Relaxed structures: Cs2OsO2Cl4

The amount of S in Cs2OsO2Cl4 was varied, by putting it in place of one Cl atom in cells of 36 and 9 atoms. In each cell the atoms and the lattice relaxed.

S substituting for Cl in Cs2OsO2Cl4 (I4/mmm), 6.25% S, spin-polarized, relaxed in HSE06:
{"group": "Imm2", "cell": {"a": 10.434, "b": 20.342, "c": 10.438}, "sites": [["Cl", "2a", 0, 0, 0.7589], ["Cl", "2b", 0, 0.5, 0.2184], ["Cl", "2b", 0, 0.5, 0.7593], ["Cl", "4c", 0.2296, 0.5, 0.9908], ["Cl", "4c", 0.2299, 0, 0.0107], ["Cl", "4d", 0, 0.2468, 0.734], ["Cl", "4d", 0, 0.2545, 0.275], ["Cl", "8e", 0.2296, 0.2508, 0.5019], ["Cs", "8e", 0.2364, 0.1209, 0.7504], ["Cs", "8e", 0.2379, 0.3705, 0.7536], ["O", "4d", 0, 0.0828, 0.9855], ["O", "4d", 0, 0.1662, 0.5043], ["O", "4d", 0, 0.3351, 0.5161], ["O", "4d", 0, 0.4155, 0.9831], ["Os", "2a", 0, 0, 0.0186], ["Os", "2b", 0, 0.5, 0.9902], ["Os", "4d", 0, 0.2508, 0.5018], ["S", "2a", 0, 0, 0.2284]]}

S substituting for Cl in Cs2OsO2Cl4 (I4/mmm), 6.25% S, spin-polarized, relaxed in PBEsol:
{"group": "Imm2", "cell": {"a": 10.084, "b": 19.878, "c": 10.126}, "sites": [["Cl", "2a", 0, 0, 0.7565], ["Cl", "2b", 0, 0.5, 0.2262], ["Cl", "2b", 0, 0.5, 0.7547], ["Cl", "4c", 0.2367, 0, 0.0083], ["Cl", "4c", 0.2367, 0.5, 0.9929], ["Cl", "4d", 0, 0.2483, 0.7395], ["Cl", "4d", 0, 0.2536, 0.268], ["Cl", "8e", 0.2368, 0.2509, 0.5017], ["Cs", "8e", 0.2385, 0.1221, 0.7508], ["Cs", "8e", 0.2427, 0.3718, 0.7531], ["O", "4d", 0, 0.0859, 0.9851], ["O", "4d", 0, 0.1635, 0.5044], ["O", "4d", 0, 0.3384, 0.5129], ["O", "4d", 0, 0.4125, 0.9843], ["Os", "2a", 0, 0, 0.019], ["Os", "2b", 0, 0.5, 0.9917], ["Os", "4d", 0, 0.251, 0.5018], ["S", "2a", 0, 0, 0.2355]]}

S substituting for Cl in Cs2OsO2Cl4 (I4/mmm), 6.25% S, spin-polarized, relaxed in r2SCAN:
{"group": "Imm2", "cell": {"a": 10.185, "b": 20.243, "c": 10.199}, "sites": [["Cl", "2a", 0, 0, 0.7545], ["Cl", "2b", 0, 0.5, 0.2272], ["Cl", "2b", 0, 0.5, 0.7558], ["Cl", "4c", 0.236, 0.5, 0.993], ["Cl", "4c", 0.236, 0, 0.0096], ["Cl", "4d", 0, 0.2478, 0.7387], ["Cl", "4d", 0, 0.2538, 0.2674], ["Cl", "8e", 0.236, 0.2509, 0.5012], ["Cs", "8e", 0.2393, 0.1217, 0.7504], ["Cs", "8e", 0.2417, 0.3714, 0.7534], ["O", "4d", 0, 0.0839, 0.9861], ["O", "4d", 0, 0.1652, 0.5025], ["O", "4d", 0, 0.3365, 0.5122], ["O", "4d", 0, 0.4143, 0.9863], ["Os", "2a", 0, 0, 0.0207], ["Os", "2b", 0, 0.5, 0.9925], ["Os", "4d", 0, 0.2509, 0.501], ["S", "2a", 0, 0, 0.2354]]}

S substituting for Cl in Cs2OsO2Cl4 (I4/mmm), 25% S, spin-polarized, relaxed in HSE06 (doubtful):
9
Lattice="-3.6162 3.6162 5.1268 3.6162 -3.6162 5.1268 3.7228 3.7228 -5.1268" pbc="T T T"
O 3.588 3.588 -3.437
Os 0.09 0.09 0
S 1.646 1.646 0
Cs 3.774 0.157 2.563
Cs 0.157 3.774 2.563
O 3.588 3.588 3.437
Cl 1.969 -1.869 5.127
Cl 1.948 1.948 5.127
Cl -1.869 1.969 5.127

S substituting for Cl in Cs2OsO2Cl4 (I4/mmm), 25% S, spin-polarized, relaxed in PBEsol:
9
Lattice="-3.4841 3.4841 5.0257 3.4841 -3.4841 5.0257 3.5795 3.5795 -5.0257" pbc="T T T"
O 3.451 3.451 -3.313
Os 0.102 0.102 0
S 1.657 1.657 0
Cs 3.609 0.125 2.513
Cs 0.125 3.609 2.513
O 3.451 3.451 3.313
Cl 1.838 -1.753 5.026
Cl -1.753 1.838 5.026
Cl 1.837 1.837 5.026

S substituting for Cl in Cs2OsO2Cl4 (I4/mmm), 25% S, spin-polarized, relaxed in r2SCAN:
9
Lattice="-3.5518 3.5518 5.0991 3.5518 -3.5518 5.0991 3.617 3.617 -5.0991" pbc="T T T"
O 3.492 3.492 -3.395
Os 0.111 0.111 0
S 1.665 1.665 0
Cs 3.659 0.107 2.55
Cs 0.107 3.659 2.55
O 3.492 3.492 3.395
Cl 1.898 -1.804 5.099
Cl 1.848 1.848 5.099
Cl -1.804 1.898 5.099
